Relaxed surfaces of Mg4TeSe2S (P-4m2)

Miller indices refer to the conventional cell with roughly a = 4.3 Å, c = 12.1 Å. A slab's termination, or an adsorbate's site, needn't be the most stable one. Unless it was free, the lattice is the bulk crystal's, which may come from another functional.

A (100) slab (12 Mg, 3 S, 6 Se and 3 Te atoms), relaxed in r2SCAN+rVV10 with the first 8 atoms held:
24
Lattice="4.2595 0 0 0 11.7938 0 0 0 24.9687" pbc="T T F"
Te 0 0 11.419
Mg 2.13 1.73 11.419
S 0 5.897 11.419
Mg 2.13 7.168 11.419
Se 2.13 3.186 13.549
Mg 0 4.626 13.549
Se 2.13 8.608 13.549
Mg 0 10.063 13.549
Te 0 11.618 6.787
S 0 5.877 7.252
Mg 2.13 1.222 7.635
Mg 2.13 6.899 7.577
Mg 0 10.155 9.137
Se 2.13 3.142 9.293
Mg 0 4.594 9.301
Se 2.13 8.708 9.344
S 0 5.975 15.581
Mg 2.13 1.727 15.733
Mg 2.13 7.218 15.727
Te 0 11.752 15.777
Mg 0 4.309 17.319
Mg 0 9.657 17.535
Se 2.13 3.14 17.853
Se 2.13 8.427 17.969

A (114) slab (20 Mg, 5 S, 10 Se and 5 Te atoms), relaxed in r2SCAN+rVV10:
40
Lattice="6.0238 0 0 0 16.8594 0 0 0 23.1139" pbc="T T F"
Te 0.07 8.341 6.798
Se 0.069 3.733 7.094
Se 5.987 12.552 7.383
Mg 5.027 5.953 7.499
S 5.978 16.495 7.588
Mg 4.68 10.465 7.705
Mg 4.864 1.698 7.829
Mg 4.679 14.565 7.996
Mg 1.473 3.77 9.216
Te 2.926 6.113 9.236
Mg 1.334 8.383 9.265
Se 2.932 1.67 9.464
Se 2.874 10.432 9.474
Mg 1.337 12.505 9.524
Mg 1.414 16.436 9.513
S 2.887 14.452 9.622
Mg 4.423 6.238 11.545
Se 5.946 8.328 11.454
Mg 4.405 10.404 11.534
Mg 4.423 1.653 11.569
Te 5.986 3.946 11.557
S 5.911 12.375 11.557
Mg 4.405 14.347 11.58
Se 5.946 16.423 11.66
S 2.887 10.299 13.492
Se 2.932 6.222 13.65
Mg 1.414 8.315 13.601
Mg 1.337 12.245 13.59
Se 2.874 14.319 13.64
Mg 1.334 16.367 13.849
Te 2.926 1.779 13.878
Mg 1.473 4.121 13.898
Mg 4.679 10.186 15.118
Mg 4.864 6.193 15.285
Mg 4.68 14.286 15.409
S 5.978 8.256 15.526
Mg 5.027 1.939 15.615
Se 5.987 12.199 15.731
Se 0.069 4.158 16.02
Te 0.07 16.409 16.316

A (113) slab (40 Mg, 10 S, 20 Se and 10 Te atoms), relaxed in r2SCAN+rVV10 with the first 32 atoms held:
80
Lattice="12.0476 0 0 3.0119 14.8573 0 0 0 26.2744" pbc="T T F"
S 3.012 2.849 10.889
S 9.036 2.849 10.889
Mg 1.506 0.925 11.312
Mg 7.53 0.925 11.312
Se 6.024 13.723 11.632
Se 12.048 13.723 11.632
Mg 4.518 11.652 11.942
Mg 10.542 11.652 11.942
Te 6.024 9.362 12.085
Te 12.048 9.362 12.085
Mg 4.518 7.073 12.228
Mg 10.542 7.073 12.228
Se 6.024 5.001 12.538
Se 12.048 5.001 12.538
Mg 4.518 2.942 12.858
Mg 10.542 2.942 12.858
S 6.024 1.018 13.28
S 12.048 1.018 13.28
Mg 7.53 13.95 13.703
Mg 13.554 13.95 13.703
Se 3.012 11.891 14.023
Se 9.036 11.891 14.023
Mg 7.53 9.82 14.333
Mg 13.554 9.82 14.333
Te 3.012 7.53 14.476
Te 9.036 7.53 14.476
Mg 1.506 5.241 14.619
Mg 7.53 5.241 14.619
Se 3.012 3.169 14.929
Se 9.036 3.169 14.929
Mg 1.506 1.11 15.248
Mg 7.53 1.11 15.248
Te 12.649 13.306 6.848
Te 6 13.21 6.958
Mg 3.359 13.592 7.46
Se 6.296 8.625 7.729
Se 12.261 8.718 7.665
Mg 11.383 11.065 7.817
Mg 5.245 10.839 7.989
S 6.084 4.592 8.529
S 12.102 4.626 8.506
Mg 11.03 6.743 8.549
Mg 5.007 6.685 8.585
Se 6.15 0.635 9.193
Se 12.069 0.663 9.22
Mg 10.783 2.815 9.224
Mg 4.855 2.719 9.29
Mg 7.438 13.656 9.387
Te 9.164 11.375 9.506
Mg 13.256 13.719 9.477
Te 3.026 11.378 9.617
Mg 7.706 9.024 9.816
Mg 13.624 8.993 9.781
Se 3.021 6.885 10.148
Se 9.067 6.861 10.164
Mg 1.529 4.783 10.43
Mg 7.546 4.776 10.434
S 6.03 14.014 15.646
S 12.063 14.071 15.634
Mg 4.569 12.051 16.126
Mg 10.595 12.145 16.119
Se 12.12 10.111 16.409
Se 6.151 9.873 16.525
Mg 4.74 3.229 16.706
Mg 10.89 3.383 16.666
Mg 10.937 7.89 16.914
Te 6.052 5.544 17.045
Mg 4.212 7.726 16.983
Mg 7.636 7.673 17.004
Te 12.342 5.572 17.089
Mg 7.831 14.236 17.245
Mg 13.909 14.162 17.226
Se 6.202 1.416 17.422
Se 12.197 1.397 17.374
S 3.144 12.356 18.013
Mg 14.101 10.242 18.096
S 9.206 12.52 18.07
Mg 8.137 10.467 18.151
Se 9.217 8.323 18.751
Se 3.008 8.237 19.002

A (201) slab (20 Mg, 5 S, 10 Se and 5 Te atoms), relaxed in r2SCAN+rVV10 with the first 16 atoms held:
40
Lattice="4.2595 0 0 0 23.9692 0 0 0 24.5734" pbc="T T F"
Te 0 23.212 10.304
Mg 2.13 0.946 10.611
Se 2.13 14.363 10.87
Mg 0 15.78 11.126
S 0 5.046 11.352
Mg 2.13 6.297 11.577
Se 2.13 19.698 11.833
Mg 0 21.131 12.092
Te 0 10.849 12.4
Mg 2.13 12.552 12.707
Se 2.13 2 12.966
Mg 0 3.417 13.222
S 0 16.652 13.448
Mg 2.13 17.903 13.673
Se 2.13 7.335 13.929
Mg 0 8.768 14.188
S 0 5.798 7.361
Se 2.13 20.334 7.563
Te 0 11.591 7.809
Mg 2.13 6.618 7.868
Mg 0 21.4 8.205
Se 2.13 2.652 8.814
Mg 2.13 12.871 8.818
Mg 0 3.946 8.963
S 0 17.33 9.381
Mg 2.13 18.507 9.354
Mg 0 9.644 9.745
Se 2.13 8.239 9.885
Te 0 22.325 14.66
Mg 2.13 0.084 14.768
Mg 0 14.861 14.929
Se 2.13 13.522 15.215
Mg 2.13 5.375 15.389
S 0 4.308 15.633
Mg 0 19.886 15.894
Mg 2.13 11.16 16.205
Se 2.13 18.581 16.157
Mg 0 2.174 16.809
Te 0 9.686 16.846
Se 2.13 1.032 17.195
